Relaxed crystal structures

Ba3SiO5 (P-43m), relaxed in HSE06:
{"group": "P-43m", "cell": {"a": 5.484}, "sites": [["Ba", "3c", 0, 0.5, 0.5], ["Si", "1a", 0, 0, 0], ["O", "1b", 0.5, 0.5, 0.5], ["O", "4e", 0.1731, 0.1731, 0.1731]]}

Ba2SiO4 (Imm2), relaxed in HSE06:
{"group": "Imm2", "cell": {"a": 5.593, "b": 8.483, "c": 5.795}, "sites": [["Ba", "4d", 0, 0.2686, 0.314], ["Si", "2a", 0, 0, -0.1396], ["O", "4c", 0.2387, 0, 0.0184], ["O", "4d", 0, 0.1605, 0.7036]]}

Ba2SiO4 (I-42m), relaxed in HSE06:
{"group": "I-42m", "cell": {"a": 6.007, "c": 8.505}, "sites": [["Ba", "4d", 0, 0.5, 0.25], ["Si", "2a", 0, 0, 0], ["O", "8i", 0.1604, 0.1604, 0.1074]]}

Ba3Si2O7 (R3m), relaxed in HSE06:
{"group": "R3m", "cell": {"a": 5.724, "c": 21.793}, "sites": [["Ba", "3a", 0, 0, 0.3333], ["Ba", "3a", 0, 0, 0.7969], ["Ba", "3a", 0, 0, 0.5362], ["Si", "3a", 0, 0, 0.0888], ["Si", "3a", 0, 0, 0.9372], ["O", "3a", 0, 0, 0.0122], ["O", "9b", 0.1579, 0.8421, 0.1071], ["O", "9b", 0.1527, 0.8473, 0.9118]]}

Ba3Si2O7 (C2/m), relaxed in HSE06:
{"group": "C2/m", "cell": {"a": 10.281, "b": 5.78, "c": 7.343, "beta": 118.65}, "sites": [["Ba", "2b", 0, 0.5, 0], ["Ba", "4i", 0.6912, 0, 0.6718], ["Si", "4i", 0.0341, 0, 0.7904], ["O", "2a", 0, 0, 0], ["O", "4i", 0.2104, 0, 0.8804], ["O", "8j", 0.9507, 0.2345, 0.6715]]}

Ba3Si2O7 (C2), relaxed in HSE06:
{"group": "C2", "cell": {"a": 10.256, "b": 5.773, "c": 7.369, "beta": 118.32}, "sites": [["Ba", "2a", 0, 0, 0], ["Ba", "4c", 0.1911, 0.9935, 0.6709], ["Si", "4c", 0.0348, 0.5063, 0.792], ["O", "2a", 0, 0.4956, 0], ["O", "4c", 0.0273, 0.2575, 0.3142], ["O", "4c", 0.0682, 0.7228, 0.3376], ["O", "4c", 0.2084, 0.5557, 0.8802]]}

Ba3Ge2O7 (C2), relaxed in r2SCAN:
{"group": "C2", "cell": {"a": 10.532, "b": 5.895, "c": 7.52, "beta": 119.36}, "sites": [["Ba", "2a", 0, 0, 0], ["Ba", "4c", 0.1941, 0.9982, 0.673], ["Ge", "4c", 0.0375, 0.507, 0.7824], ["O", "2a", 0, 0.4943, 0], ["O", "4c", 0.0263, 0.2405, 0.3211], ["O", "4c", 0.0771, 0.7325, 0.3515], ["O", "4c", 0.2202, 0.5713, 0.8828]]}

Ba3Ti2O7 (C2), relaxed in r2SCAN:
{"group": "C2", "cell": {"a": 10.662, "b": 5.949, "c": 7.684, "beta": 119.43}, "sites": [["Ba", "2a", 0, 0, 0], ["Ba", "4c", 0.193, 0.9932, 0.6643], ["Ti", "4c", 0.0409, 0.5027, 0.7854], ["O", "2a", 0, 0.4903, 0], ["O", "4c", 0.0146, 0.2251, 0.3171], ["O", "4c", 0.0822, 0.7217, 0.3583], ["O", "4c", 0.2233, 0.5862, 0.8714]]}

Ba3Ge2O7 (C2), relaxed in HSE06:
{"group": "C2", "cell": {"a": 10.511, "b": 5.896, "c": 7.544, "beta": 119.2}, "sites": [["Ba", "2a", 0, 0, 0], ["Ba", "4c", 0.1935, 0.9955, 0.6697], ["Ge", "4c", 0.0382, 0.5063, 0.7845], ["O", "2a", 0, 0.4924, 0], ["O", "4c", 0.021, 0.2381, 0.3164], ["O", "4c", 0.0799, 0.727, 0.3511], ["O", "4c", 0.2191, 0.5791, 0.8818]]}
